Relaxed structures: amorphous SiO2/HfO2 with an oxide layer of 50% Po and 50% Ra

Each slab has the added oxide between SiO2 below and HfO2 above. Learned potentials melted, quenched and relaxed it. DFT then relaxed only its middle, for up to 12 steps.

A slab (Hf24O108Po4Ra4Si24), relaxed in r2SCAN:
164
Lattice="10.5 0 0 0 10.5 0 0 0 30" pbc="T T F"
O 4.816 9.271 5.305
O 5.303 1.534 5.431
O 2.946 6.941 5.528
O 7.318 10.379 5.516
O 1.127 8.597 5.619
O 5.71 4.229 5.732
Si 5.718 0.02 5.878
O 1.994 0.681 5.948
O 5.503 6.865 6.013
Si 4.252 7.87 6.02
O 0.053 6.23 6.095
O 7.854 5.862 6.23
Si 1.434 7.113 6.213
O 9.991 10.393 6.222
Si 5.011 2.874 6.313
O 3.381 3.003 6.279
O 0.699 2.908 6.388
Si 1.025 9.971 6.447
Si 8.499 0.38 6.528
O 8.59 2.023 6.505
Si 6.28 5.552 6.519
Si 2.096 2.129 6.704
Si 9.253 5.872 7.063
Si 9.8 2.844 7.235
O 5.594 0.103 7.501
O 3.852 8.416 7.487
O 9.397 4.352 7.601
O 1.685 7.072 7.833
O 5.571 2.79 7.857
O 1.512 9.627 7.977
O 8.112 10.235 7.971
O 6.005 5.307 8.12
O 2.183 1.842 8.309
O 9.069 6.907 8.326
Si 2.499 8.381 8.369
O 10.091 1.973 8.572
Si 6.66 10.375 8.683
Si 5.738 3.947 8.996
Si 0.986 2.328 9.316
O 1.141 3.909 9.533
O 6.291 9.056 9.545
O 6.896 1.04 9.818
O 4.315 3.834 9.873
Si 9.445 7.015 9.899
O 2.849 8.294 9.92
O 6.843 3.827 10.174
O 0.195 7.956 10.184
O 9.773 5.524 10.451
O 9.457 0.356 10.646
O 1.189 1.66 10.75
Si 0.772 4.953 10.722
O 8.223 7.666 10.716
O 1.888 6.129 10.776
Po 3.953 2.104 10.933
Si 1.608 8.108 11.02
Si 6.923 8.58 10.967
Si 7.972 0.813 11.072
O 1.435 9.75 11.26
Si 0.379 0.401 11.495
Si 6.889 3.439 11.781
O 5.937 7.68 11.82
O 7.352 9.958 11.811
O 8.027 2.237 11.876
O 5.551 2.486 12.165
O 0.926 4.361 12.217
O 3.048 2.514 12.596
O 1.734 7.7 12.606
O 6.933 4.694 12.771
Hf 2.277 5.802 12.893
O 10.497 0.59 13.013
O 4.16 5.259 13.045
Hf 5.649 6.488 13.332
O 4.33 7.783 14.086
O 4.27 0.012 14.161
Hf 4.337 1.971 14.279
Ra 9.221 9.123 14.285
Ra 0.329 2.612 14.534
O 1.504 5.485 14.646
O 6.935 6.914 14.918
Si 4.16 9.11 14.988
O 9.512 5.152 15.205
O 8.351 0.928 15.344
O 2.835 2.26 15.336
O 5.723 2.286 15.692
Po 7.519 4.903 15.784
Si 0.443 5.74 15.827
O 2.784 9.044 15.869
O 5.378 9.102 16.075
O 0.368 7.307 16.191
O 0.13 9.949 16.577
Hf 7.331 1.562 16.8
O 5.372 5.797 16.753
Hf 6.439 7.722 16.956
O 0.934 4.883 17.075
O 8.127 8.875 17.061
O 8.059 3.441 17.22
Hf 1.511 8.584 17.267
O 7.963 6.145 17.353
Si 9.336 9.825 17.572
Ra 3.618 1.51 17.73
O 8.802 0.731 18.071
O 6.126 0.603 18.303
Hf 4.768 5.637 18.595
O 2.172 7.072 18.683
O 5.373 7.535 18.732
O 2.722 9.661 18.674
O 10.216 9.09 18.79
O 3.165 4.386 18.892
O 10.136 3.892 19.043
O 6.385 4.571 18.991
Hf 8.554 4.946 19.005
Hf 1.188 5.233 19.049
O 9.934 6.441 19.427
O 2.163 1.992 19.817
Ra 10.184 1.581 20.137
Hf 6.373 0.564 20.221
O 7.564 2.144 20.272
Po 3.164 8.598 20.278
O 4.949 2.195 20.462
Po 9.756 8.269 20.626
Hf 3.108 3.321 20.748
Hf 6.386 3.647 20.777
O 4.687 9.944 20.94
O 8.188 9.876 20.919
O 1.505 4.643 20.999
O 8.084 4.816 20.984
O 1.145 9.138 21.039
O 4.684 4.808 21.061
O 2.967 1.1 22.698
O 6.462 1.096 22.7
O 9.967 1.095 22.705
O 2.969 6.35 22.706
O 6.464 6.346 22.709
O 9.964 6.346 22.709
O 2.961 3.823 22.901
O 6.463 3.822 22.9
O 9.967 3.819 22.9
O 2.963 9.074 22.904
O 6.465 9.069 22.899
O 9.964 9.07 22.896
Hf 1.214 4.934 23.193
Hf 4.713 4.936 23.194
Hf 8.216 4.936 23.191
Hf 1.213 10.186 23.185
Hf 4.715 10.184 23.187
Hf 8.214 10.185 23.186
Hf 2.963 2.347 24.286
Hf 6.462 2.349 24.284
Hf 9.964 2.349 24.287
Hf 2.964 7.6 24.29
Hf 6.465 7.598 24.291
Hf 9.964 7.602 24.288
O 1.222 1.054 24.659
O 4.716 1.054 24.658
O 8.207 1.057 24.656
O 1.212 3.494 24.719
O 4.71 3.494 24.714
O 8.216 3.496 24.711
O 1.22 6.306 24.663
O 4.714 6.303 24.668
O 8.216 6.306 24.664
O 1.21 8.747 24.713
O 4.715 8.743 24.712
O 8.215 8.747 24.712

A slab (Hf24O108Po4Ra4Si24), relaxed in r2SCAN:
164
Lattice="10.5 0 0 0 10.5 0 0 0 30" pbc="T T F"
O 3.835 1.949 5.39
O 5.42 7.312 5.389
O 4.566 9.791 5.473
O 4.214 4.76 5.637
O 7.179 9.641 5.551
O 2.009 0.063 5.824
O 2.869 7.014 5.928
O 0.617 8.298 5.881
O 9.753 10.49 5.882
Si 3.579 0.453 6.033
O 0.619 5.64 6.016
Si 5.799 8.831 5.955
Si 4.319 6.324 6.133
O 7.817 1.751 6.24
Si 3.627 3.347 6.236
Si 8.202 0.136 6.362
O 2.006 3.444 6.414
Si 0.658 9.84 6.378
O 9.778 3.491 6.524
Si 1.352 7.005 6.477
Si 0.667 4.243 6.846
Si 8.435 2.931 7.224
O 5.976 8.555 7.548
O 3.978 0.544 7.611
O 4.425 3.103 7.632
O 7.401 4.099 7.747
O 4.625 6.351 7.735
O 0.725 9.852 7.987
O 8.092 10.269 7.957
O 1.272 7.04 8.11
O 0.771 4.534 8.445
Si 4.677 1.736 8.47
O 8.822 2.155 8.591
Si 5.634 7.336 8.561
O 6.238 1.427 8.794
Si 1.123 8.544 8.894
Si 7.788 0.97 9.005
O 6.863 6.361 9.011
Si 6.989 4.742 9.238
O 2.553 8.785 9.596
O 3.88 1.75 9.866
O 5.055 8.041 9.884
Si 0.599 4.845 9.999
O 10.453 8.558 10.003
O 5.64 4.355 10.101
O 10.024 6.058 10.189
O 8.119 4.319 10.286
O 8.174 0.319 10.426
O 2.026 5.337 10.565
Si 3.736 8.608 10.658
O 10.478 3.635 10.894
Si 10.262 7.374 11.074
Si 3.514 1.067 11.284
O 4.184 10.019 11.32
O 1.915 0.856 11.427
Si 8.972 3.732 11.525
Si 5.527 4.803 11.707
O 3.451 7.506 11.804
Si 2.499 6.137 11.914
O 6.312 6.226 11.895
Si 8.595 0.709 11.966
O 8.371 2.308 11.997
O 1.04 7.177 12.018
O 3.946 5.048 12.073
O 9.014 7.682 12.094
Po 7.038 8.146 12.051
O 10.118 0.492 12.443
O 4.043 1.881 12.53
Si 1.085 1.133 12.807
O 6.144 3.776 12.795
O 7.6 10.258 12.827
O 8.892 4.652 12.868
O 1.145 2.659 13.329
O 2.033 5.539 13.412
Po 2.992 3.818 13.939
O 1.715 0.209 14.014
O 6.83 7.795 14.018
Ra 5.497 0.763 14.28
Po 7.557 4.188 14.482
Ra 10.28 6.709 14.498
Po 4.873 7.147 14.799
O 4.464 5.023 15.017
O 7.393 2.342 15.069
O 9.432 4.242 15.519
Si 1.379 0.137 15.613
O 4.784 9.122 15.612
O 1.92 4.037 15.712
O 0.818 9.14 15.889
O 0.166 1.215 15.979
O 2.688 0.612 16.48
Hf 0.306 3.124 16.471
O 5.565 6.87 16.622
O 9.45 7.408 16.928
O 2.824 7.663 17.043
Hf 4.504 8.485 17.543
Hf 0.865 8.086 17.64
Ra 8.299 0.879 17.761
Ra 3.444 4.864 17.803
O 9.711 3.263 18.161
O 1.593 2.58 18.264
O 1.125 6.189 18.342
O 6.785 9.141 18.309
Hf 8.229 7.642 18.44
Hf 2.845 0.969 18.514
O 7.037 3.005 18.642
O 7.014 5.945 18.574
O 1.621 9.747 18.574
O 4.339 2.208 18.839
O 4.361 10.06 18.858
O 9.732 8.935 18.981
Hf 8.388 4.465 19.172
O 4.73 7.567 19.43
O 9.242 6.364 19.606
O 9.881 1.027 20.01
Hf 0.526 2.701 20.084
Hf 5.738 2.79 20.099
O 4.689 4.558 20.098
Hf 5.871 9.51 20.121
Hf 5.828 6.125 20.241
Hf 0.505 9.851 20.247
Hf 0.606 5.983 20.257
O 6.616 0.831 20.514
O 1.941 0.97 20.544
O 9.794 4.196 20.586
O 1.815 4.365 20.639
O 1.368 7.885 20.668
O 7.078 7.916 20.671
O 7.123 4.413 20.763
O 0.602 2.632 22.328
O 5.847 2.648 22.327
O 0.605 6.135 22.329
O 5.851 6.138 22.327
O 0.599 9.641 22.323
O 5.849 9.636 22.32
O 3.126 2.642 22.526
O 8.375 2.642 22.522
O 3.129 6.139 22.523
O 8.381 6.136 22.516
O 3.126 9.641 22.515
O 8.373 9.637 22.526
Hf 2.011 0.89 22.809
Hf 7.263 0.89 22.808
Hf 2.013 4.39 22.814
Hf 7.26 4.39 22.812
Hf 2.013 7.89 22.807
Hf 7.262 7.885 22.808
Hf 4.597 2.641 23.913
Hf 9.847 2.637 23.91
Hf 4.598 6.14 23.912
Hf 9.846 6.136 23.91
Hf 4.597 9.639 23.903
Hf 9.849 9.637 23.908
O 0.64 0.885 24.282
O 3.45 0.888 24.334
O 5.889 0.891 24.275
O 8.7 0.89 24.336
O 0.64 4.385 24.284
O 3.449 4.393 24.344
O 5.891 4.393 24.287
O 8.699 4.39 24.338
O 0.64 7.892 24.276
O 3.45 7.894 24.334
O 5.89 7.89 24.279
O 8.7 7.883 24.336

A slab (Hf24O108Po4Ra4Si24), relaxed in r2SCAN:
164
Lattice="10.5 0 0 0 10.5 0 0 0 30" pbc="T T F"
O 3.696 0.195 5.258
O 1.957 2.213 5.296
O 0.95 10.071 5.345
O 6.264 9.827 5.459
O 7.103 7.134 5.632
O 8.821 9.131 5.641
Si 2.177 0.62 5.718
O 6.562 4.452 5.726
O 9.173 5.46 5.722
O 1.336 4.87 5.812
O 0.394 7.495 5.973
Si 5.102 0.3 6.115
O 3.919 3.954 6.071
Si 7.304 8.705 6.087
Si 10.387 9.056 6.129
O 5.554 1.892 6.235
Si 2.313 3.588 6.162
Si 7.601 5.665 6.169
Si 0.138 5.901 6.323
Si 5.445 3.518 6.529
O 2.238 0.575 7.327
O 4.855 10.169 7.599
O 2.057 3.175 7.71
O 6.982 8.707 7.7
O 10.259 9.547 7.672
O 7.612 5.646 7.791
O 0.058 5.784 7.938
O 5.776 3.847 8.119
Si 1.889 1.726 8.394
O 4.657 7.613 8.504
Si 5.565 8.991 8.465
O 0.335 1.472 8.791
O 1.773 7.704 8.771
Si 6.919 4.729 8.923
Si 10.296 10.442 9.001
Si 1.204 6.156 9.059
O 2.837 5.69 9.236
Si 3.286 7.287 9.312
O 8.74 10.416 9.569
O 2.756 1.821 9.716
O 7.993 3.745 9.692
O 6.075 9.629 9.853
O 6.195 5.614 10.049
O 0.655 9.745 10.206
Si 7.361 10.465 10.431
O 0.565 5.775 10.469
O 6.946 1.533 10.575
O 3.498 7.97 10.771
Si 7.839 2.834 11.038
Si 2.752 1.568 11.295
O 3.523 0.147 11.382
O 9.211 2.287 11.719
Si 0.401 9.234 11.737
Po 5.321 4.857 11.793
O 10.281 7.756 11.901
Si 3.331 9.127 11.905
O 1.292 1.677 12.036
O 3.645 2.705 12.021
Si 0.333 6.162 12.035
O 7.452 9.902 11.957
O 6.902 3.621 12.133
O 1.829 9.116 12.504
O 10.024 10.345 12.501
Si 10.257 1.466 12.684
O 9.737 5.352 12.791
O 6.073 6.422 12.755
O 1.8 6.091 12.852
O 4.395 8.944 13.064
Po 6.144 0.139 13.369
O 4.438 4.509 13.879
Po 2.896 3.253 13.97
O 10.196 1.78 14.247
Ra 8.659 7.114 14.306
Hf 5.255 7.41 14.293
O 7.49 1.181 14.377
O 6.56 9.011 14.409
Si 1.965 6.315 14.506
O 4.11 1.79 14.789
O 3.354 7.095 14.896
O 0.773 7.32 14.955
O 2.045 4.861 15.252
O 6.315 6.688 15.691
Po 1.535 9.273 15.744
Hf 8.881 0.985 15.768
O 10.141 9.857 15.868
Si 3.948 1.3 16.397
O 2.398 0.798 16.478
O 4.993 0.047 16.572
O 7.62 10.258 16.91
Ra 4.585 5.182 17.044
O 8.715 2.406 17.081
O 4.49 2.516 17.281
O 1.504 8.323 17.426
Si 6.2 10.308 17.657
Ra 1.177 2.592 18.421
Ra 8.371 7.706 18.474
O 5.848 8.972 18.495
O 6.356 0.939 18.902
O 0.008 6.088 18.99
O 9.68 0.867 19.07
Hf 8.227 2.282 19.056
O 3.333 3.908 19.096
O 3.303 1.14 19.235
O 3.201 6.446 19.169
O 6.097 6.354 19.164
Hf 1.391 7.532 19.313
O 6.596 3.573 19.389
Hf 4.723 2.565 19.537
O 9.351 3.658 19.76
Hf 4.671 7.782 19.754
O 2.887 8.88 19.784
O 0.058 8.802 19.946
O 8.062 9.25 20.625
Hf 6.416 5.166 20.742
Hf 3.121 0.035 20.817
Hf 3.012 5.023 20.779
Hf 10.193 5.159 20.755
Hf 9.862 10.412 20.769
O 1.33 3.975 20.875
Hf 6.547 10.414 20.879
O 4.755 3.944 21.124
O 8.269 6.024 21.14
O 4.953 9.231 21.115
O 1.249 0.785 21.21
O 8.126 1.332 21.179
O 1.38 6.556 21.23
O 4.844 1.297 21.261
O 4.787 6.492 21.32
O 3.027 0.043 22.928
O 6.532 0.043 22.928
O 10.03 0.043 22.929
O 3.034 5.294 22.928
O 6.536 5.293 22.924
O 10.032 5.292 22.927
O 3.035 2.57 23.128
O 6.537 2.572 23.125
O 10.035 2.571 23.126
O 3.034 7.822 23.122
O 6.533 7.821 23.119
O 10.034 7.821 23.122
Hf 1.284 1.459 23.413
Hf 4.787 1.461 23.412
Hf 8.284 1.458 23.414
Hf 1.284 6.71 23.409
Hf 4.783 6.709 23.407
Hf 8.284 6.709 23.407
Hf 3.035 4.045 24.514
Hf 6.537 4.048 24.512
Hf 10.034 4.045 24.514
Hf 3.033 9.296 24.512
Hf 6.532 9.293 24.511
Hf 10.032 9.295 24.512
O 1.281 0.09 24.886
O 4.781 0.091 24.884
O 8.282 0.092 24.889
O 1.284 2.899 24.942
O 4.788 2.901 24.939
O 8.285 2.902 24.939
O 1.285 5.34 24.883
O 4.787 5.341 24.881
O 8.284 5.344 24.885
O 1.283 8.15 24.934
O 4.784 8.149 24.935
O 8.281 8.15 24.931

A slab (Hf24O108Po4Ra4Si24), relaxed in r2SCAN:
164
Lattice="10.5 0 0 0 10.5 0 0 0 30" pbc="T T F"
O 8.274 3.358 5.333
O 6.327 1.685 5.414
O 5.627 4.313 5.648
O 10.084 5.055 5.742
O 4.597 10.316 5.774
O 1.891 0.118 5.873
Si 6.782 3.162 5.905
O 0.167 2.249 6.047
Si 9.652 3.538 6.189
O 1.067 7.062 6.195
O 9.02 7.674 6.214
O 9.786 10.264 6.174
Si 5.993 0.391 6.342
O 7.184 9.766 6.276
O 3.271 8.268 6.414
O 3.303 5.57 6.489
Si 3.222 9.884 6.494
Si 0.534 0.724 6.576
Si 10.114 6.482 6.552
Si 8.67 9.215 6.705
Si 4.653 4.762 6.914
Si 2.508 6.942 6.906
O 6.888 3.154 7.533
O 4.352 3.371 7.75
O 9.363 3.619 7.772
O 5.704 0.952 7.866
O 5.41 5.811 7.88
O 3.261 10.345 8.046
O 9.987 6.098 8.144
O 0.81 0.624 8.206
Si 5.638 2.513 8.339
O 8.748 9.251 8.326
O 2.224 7.022 8.499
Si 9.175 4.836 8.811
O 6.569 7.898 8.824
Si 2.168 0.381 9.096
O 7.698 5.417 9.075
Si 6.348 6.304 9.08
Si 7.745 8.797 9.494
O 5.442 2.657 9.931
Si 2.047 7.806 9.891
O 1.894 9.415 9.896
O 2.424 1.48 10.216
O 9.878 4.418 10.219
O 7.153 10.068 10.277
O 5.714 6.264 10.548
O 0.713 7.154 10.529
O 8.592 7.879 10.524
O 3.774 4.644 10.819
O 3.279 7.326 10.844
Si 4.725 3.38 11.206
Si 4.293 6.133 11.294
Si 9.884 7.449 11.36
Si 6.876 10.47 11.822
Si 9.735 4.501 11.851
O 6.933 1.554 11.98
O 8.445 3.632 12.21
O 5.901 3.918 12.172
O 9.501 6.112 12.195
Po 2.088 1.611 12.348
O 3.885 2.443 12.255
O 5.462 9.822 12.254
O 10.341 8.647 12.366
O 8.04 9.836 12.735
Si 7.099 2.965 12.765
O 0.453 4.008 12.796
O 2.977 10.375 12.81
O 4.449 6.238 12.88
Si 9.463 9.565 13.41
Si 4.47 10.083 13.525
O 10.339 0.436 13.596
Po 2.251 7.8 13.664
O 2.178 5.769 14.163
O 6.935 2.853 14.328
O 4.097 8.635 14.258
O 5.114 0.573 14.567
Hf 4.191 5.257 14.673
O 9.205 8.679 14.699
O 1.868 1.609 14.796
O 8.793 4.944 14.774
Po 7.753 6.61 14.843
Hf 0.244 4.526 14.899
Si 0.294 1.175 15.031
O 4.14 3.388 15.235
O 1.445 8.568 15.238
O 10.012 2.546 15.301
O 5.978 5.824 15.481
Hf 5.868 2.245 15.918
O 0.264 6.264 16.016
O 0.016 0.056 16.181
O 1.435 4.068 16.43
O 3.629 6.075 16.38
Hf 10.217 8.255 16.547
O 7.22 0.853 16.615
O 8.313 7.268 16.628
Hf 2.793 2.48 16.752
Ra 5.456 9.161 16.79
O 4.394 1.341 17.051
O 6.08 3.63 17.377
Hf 1.834 5.906 17.474
Po 8.969 0.929 17.668
Hf 5.019 5.295 17.896
O 1.036 7.721 17.929
O 3.349 3.916 18.073
O 9.256 9.334 18.234
O 1.746 1.654 18.274
O 6.024 6.992 18.355
O 9.571 2.814 18.832
O 3.324 6.514 18.77
O 1.232 5.104 19.341
O 4.696 9.366 19.308
O 7.735 0.674 19.454
Hf 1.27 3.11 19.578
Ra 5.137 1.865 19.759
Ra 1.905 9.46 19.788
O 5.033 5.218 19.974
Hf 5.298 7.728 20.078
Ra 8.823 5.691 20.278
Hf 8.843 9.403 20.378
Hf 3.145 5.465 20.497
O 10.083 0.441 20.567
Hf 8.832 2.066 20.581
O 2.927 3.313 20.732
O 10.207 8.125 20.881
O 7.123 8.241 20.875
O 7.165 3.01 21.012
O 10.47 3.192 21.088
O 3.501 7.411 21.098
O 1.724 9.732 22.649
O 1.724 4.483 22.654
O 5.225 4.487 22.655
O 8.716 4.487 22.656
O 5.225 9.735 22.651
O 8.715 9.736 22.651
O 1.727 1.956 22.845
O 8.726 1.96 22.849
O 1.726 7.206 22.847
O 8.725 7.209 22.849
O 5.229 1.959 22.851
O 5.226 7.208 22.851
Hf 3.477 3.072 23.136
Hf 6.976 3.077 23.14
Hf 10.477 3.072 23.137
Hf 3.478 8.321 23.134
Hf 6.976 8.326 23.137
Hf 10.477 8.32 23.133
Hf 1.727 0.484 24.232
Hf 5.227 0.486 24.236
Hf 8.725 0.487 24.235
Hf 1.726 5.735 24.237
Hf 5.227 5.736 24.241
Hf 8.725 5.737 24.24
O 3.476 4.441 24.61
O 6.974 4.443 24.618
O 10.475 4.441 24.608
O 3.476 9.69 24.605
O 6.975 9.692 24.612
O 10.474 9.691 24.602
O 3.476 1.631 24.662
O 6.978 1.633 24.663
O 10.478 1.632 24.661
O 3.476 6.883 24.664
O 6.978 6.885 24.665
O 10.477 6.883 24.662

A slab (Hf24O108Po4Ra4Si24), relaxed in r2SCAN:
164
Lattice="10.5 0 0 0 10.5 0 0 0 30" pbc="T T F"
O 10.432 10.447 5.1
O 2.629 0.649 5.2
O 0.204 5.222 5.198
O 7.85 9.579 5.223
O 2.8 4.302 5.317
O 0.784 2.546 5.378
O 5.471 4.987 5.429
O 8.093 5.905 5.388
O 6.049 7.687 5.582
O 9.876 7.841 5.551
O 5.212 10.276 5.596
Si 1.084 0.961 5.681
Si 1.238 4.073 5.779
Si 9.383 9.387 5.793
O 4.524 2.376 5.913
Si 6.55 6.152 5.896
Si 9.622 6.257 5.898
Si 4.257 4.004 6.012
Si 6.425 9.243 5.981
Si 4.026 0.804 6.069
O 1.032 0.646 7.269
O 1.184 4.244 7.391
O 9.28 9.691 7.398
O 6.723 6.075 7.49
O 9.85 6.064 7.517
O 3.598 0.367 7.602
O 4.113 4.438 7.57
O 6.734 9.429 7.583
O 7.811 3.964 8.223
Si 8.024 10.09 8.346
Si 2.177 0.593 8.391
O 7.815 1.216 8.437
Si 0.467 5.274 8.411
O 5.628 2.714 8.716
Si 7.16 5.365 8.775
Si 7.263 2.612 8.952
Si 4.727 4.017 8.999
O 1.618 6.114 9.198
O 2.11 1.891 9.376
O 2.068 9.871 9.444
O 10.111 4.463 9.555
O 5.801 5.057 9.612
O 8.023 6.388 9.644
O 7.888 9.524 9.841
O 3.682 3.675 10.148
O 7.981 2.907 10.436
O 10.266 9.455 10.427
Si 2.943 2.342 10.685
Si 2.14 6.432 10.729
Si 9.175 4.003 10.778
Si 1.317 9.442 10.836
O 3.732 6.265 11.014
O 1.769 7.918 11.135
Si 7.842 6.566 11.248
Si 8.837 9.359 11.171
O 3.898 1.195 11.315
O 8.477 5.137 11.738
O 1.313 5.408 11.682
O 6.316 6.764 11.682
O 8.697 7.81 11.748
O 10.153 3.29 11.854
O 2.142 2.915 11.975
Si 4.885 6.19 12.177
O 1.509 10.307 12.165
Si 1.017 4.002 12.391
O 8.554 10.342 12.357
O 5.127 4.674 12.708
Si 4.187 0.71 12.862
O 4.669 9.678 12.957
Ra 8.098 2.044 13.33
O 5.312 1.851 13.393
O 4.46 7.093 13.44
O 3.084 1 14.008
Po 4.087 3.439 14.039
O 0.972 4.279 13.967
Si 4.133 8.551 14.071
Hf 1.273 10.34 14.246
O 2.544 8.654 14.281
O 0.291 1.58 14.542
O 10.41 8.84 14.731
Po 8.254 8.224 15.2
O 7.451 0.871 15.507
O 4.919 8.84 15.455
Hf 0.785 3.189 15.63
O 5.147 3.88 15.659
O 9.428 6.606 15.681
Po 1.006 7.204 15.756
O 2.746 3.016 16.002
O 6.785 7.078 16.128
O 3.393 6.527 16.255
O 1.601 10.266 16.288
O 9.504 2.929 16.482
Ra 4.833 0.771 16.643
O 1.229 5.039 16.811
O 8.527 9.184 16.92
Po 8.774 0.926 16.956
Hf 3.45 4.726 17.015
Ra 7.628 4.735 16.983
Hf 5.051 7.519 17.11
O 0.893 7.804 17.688
O 5.174 5.516 17.93
O 3.56 8.81 18.095
O 7.266 1.621 18.166
Hf 1.774 9.833 18.16
O 2.746 1.132 18.273
O 5.978 8.264 18.72
O 2.948 4.639 18.916
O 9.409 5.854 18.903
O 0.046 0.326 19.016
Hf 0.903 5.454 18.969
O 10.366 3.688 19.383
Ra 8.818 8.41 19.546
O 6.903 4.095 19.616
O 5.099 0.317 19.694
Hf 4.915 4.939 19.972
Hf 4.505 8.674 20.019
Hf 3.392 1.345 20.08
Hf 6.64 1.746 20.114
Hf 10.423 1.884 20.232
O 4.74 2.865 20.196
O 4.248 6.753 20.288
Hf 8.654 4.628 20.407
O 2.514 9.977 20.403
O 1.377 6.49 20.494
O 7.531 0.031 20.649
O 1.818 2.59 20.572
O 8.562 2.493 20.816
O 7.766 6.414 20.826
O 5.57 8.604 21.853
O 5.641 5.04 22.041
O 0.413 1.124 22.119
O 0.358 4.63 22.094
O 2.983 8.332 22.223
O 0.501 8.369 22.242
O 5.795 1.366 22.28
O 3.061 4.87 22.282
O 3.001 1.214 22.368
Hf 2.16 3.077 22.51
Hf 1.954 6.532 22.528
Hf 6.987 10.027 22.516
O 8.255 4.57 22.572
Hf 1.872 10.028 22.593
Hf 7.197 6.397 22.699
O 8.231 8.422 22.743
O 8.306 0.938 23.168
Hf 4.471 8.305 23.637
Hf 7.108 2.875 23.658
Hf 9.834 4.756 23.756
Hf 4.59 5.006 23.791
Hf 9.893 8.097 23.794
Hf 4.522 1.119 23.89
Hf 10.067 1.419 23.889
O 0.831 3.081 24.035
O 3.747 3.082 23.96
O 0.64 6.508 24.098
O 3.327 6.623 24.127
O 5.819 6.834 24.073
O 5.766 9.841 24.086
O 8.7 6.448 24.217
O 0.239 9.993 24.242
O 3.216 9.965 24.199
O 8.918 3.028 24.598
O 6.279 4.361 24.577
O 6.048 1.809 24.898

A slab (Hf24O108Po4Ra4Si24), relaxed in r2SCAN:
164
Lattice="10.5 0 0 0 10.5 0 0 0 30" pbc="T T F"
O 8.019 7.15 5.28
O 6.321 9.27 5.386
O 5.318 6.712 5.532
O 8.17 0.663 5.735
O 4.869 4.063 5.673
O 5.598 1.404 5.907
O 0.346 6.641 5.927
Si 6.573 7.713 5.858
O 3.066 2.214 6.085
Si 6.651 0.181 6.172
O 2.818 5.676 6.178
O 0.367 1.914 6.323
Si 4.449 5.534 6.273
Si 9.285 6.987 6.319
Si 4.62 2.615 6.405
O 8.524 3.012 6.504
Si 9.27 1.555 6.6
O 1.88 10.378 6.651
Si 1.857 1.486 6.882
Si 1.638 6.504 6.929
O 9.398 8.479 6.971
O 8.886 5.684 7.201
O 2.342 7.92 7.249
O 6.735 7.722 7.478
Si 8.494 4.187 7.617
O 6.513 10.289 7.77
O 9.37 0.597 7.924
O 4.791 5.529 7.868
Si 1.972 9.331 7.884
O 4.869 2.918 8.007
Si 9.541 9.507 8.227
O 7.057 4.287 8.317
O 1.124 5.967 8.396
O 2.27 1.735 8.47
O 9.59 3.572 8.645
Si 6.81 8.898 8.588
Si 5.484 4.293 8.662
O 0.569 9.319 8.72
O 3.149 9.835 8.876
O 8.314 9.049 9.187
Si 2.847 0.767 9.639
O 5.822 8.625 9.821
Si 1.118 6.167 10.056
O 4.14 1.435 10.305
Si 9.627 3.79 10.256
O 5.526 4.331 10.304
Po 6.135 0.753 10.592
O 0.046 5.043 10.597
O 2.587 5.732 10.646
O 1.627 0.531 10.683
O 0.806 7.598 10.67
O 10.017 2.334 10.848
O 8.138 4.089 10.863
Si 6.65 3.915 11.446
Si 5.462 8.467 11.452
O 7.871 10.396 11.53
Si 0.829 1.643 11.557
O 1.792 2.921 11.727
O 4.181 7.566 11.671
O 6.371 2.33 11.831
O 5.151 10.025 11.834
Si 3.128 6.357 12.053
O 6.802 8.051 12.254
O 9.369 8.204 12.417
Si 8.029 9.127 12.568
Po 0.869 8.697 12.732
O 0.154 0.765 12.755
Po 3.531 3.027 12.781
O 6.564 4.577 12.904
O 3.878 5.246 12.901
O 1.942 6.922 13.066
O 3.278 0.975 13.161
Po 8.847 1.732 13.487
O 10.196 3.215 13.862
O 8.037 9.841 14.01
O 2.47 3.44 14.379
Si 6.438 4.188 14.537
Si 3.25 0.364 14.647
Ra 9.349 5.936 14.739
O 0.281 8.655 14.726
O 7.719 3.204 14.834
O 5.075 3.28 14.771
O 3.034 9.276 14.752
O 9.38 1.158 15.306
O 1.865 0.878 15.406
Hf 0.877 2.704 15.438
O 6.401 5.494 15.406
O 4.552 0.865 15.501
Ra 3.419 5.722 15.635
Hf 8.852 9.506 15.982
Si 4.841 2.318 16.182
O 0.91 4.61 16.236
O 8.219 7.74 16.223
Hf 1.701 9.393 16.466
Hf 8.276 2.358 16.878
O 6.226 2.462 16.953
O 3.579 2.811 17.049
O 10.297 2.449 17.108
O 7.74 0.18 17.195
O 10.387 9.398 17.238
O 2.486 7.759 17.255
O 8.666 4.393 17.38
O 2.224 0.116 17.976
Hf 0.059 4.331 18.113
Ra 6.978 6.347 18.051
O 4.254 5.667 18.573
O 4.867 0.927 18.833
Hf 3.081 1.69 18.832
O 8.157 2.03 18.888
O 1.394 2.97 18.859
O 0.9 6.017 18.881
Hf 6.692 0.495 19.021
Hf 2.7 6.8 19.05
O 6.461 9.098 19.625
O 3.429 8.514 19.907
Ra 0.526 9.796 19.88
O 6.564 3.998 20.227
O 9.882 4.011 20.193
O 3.304 3.409 20.39
Hf 4.703 4.756 20.407
O 2.339 1.14 20.699
Hf 8.164 2.888 20.663
Hf 1.141 2.997 20.805
Hf 5.091 8.436 20.845
O 6.817 1.196 20.926
O 5.979 6.613 20.851
O 10.04 1.571 21.009
O 3.127 6.112 20.978
O 1.214 10.024 22.547
O 4.724 10.025 22.548
O 8.218 10.027 22.547
O 1.218 4.773 22.552
O 4.714 4.775 22.555
O 8.223 4.777 22.554
O 1.222 2.053 22.735
O 4.717 2.053 22.74
O 8.22 2.053 22.74
O 1.22 7.299 22.745
O 4.719 7.301 22.742
O 8.217 7.302 22.743
Hf 2.968 0.935 23.026
Hf 6.468 0.936 23.028
Hf 9.97 0.933 23.027
Hf 2.968 6.182 23.037
Hf 6.467 6.185 23.034
Hf 9.968 6.183 23.037
Hf 1.221 3.517 24.133
Hf 4.718 3.518 24.135
Hf 8.222 3.518 24.133
Hf 1.218 8.768 24.131
Hf 4.72 8.77 24.131
Hf 8.218 8.773 24.132
O 2.964 4.809 24.511
O 6.469 4.811 24.505
O 9.973 4.811 24.511
O 2.966 10.059 24.494
O 6.471 10.065 24.503
O 9.968 10.063 24.502
O 2.968 2.365 24.56
O 6.468 2.371 24.556
O 9.972 2.368 24.554
O 2.971 7.619 24.563
O 6.467 7.622 24.56
O 9.967 7.621 24.56
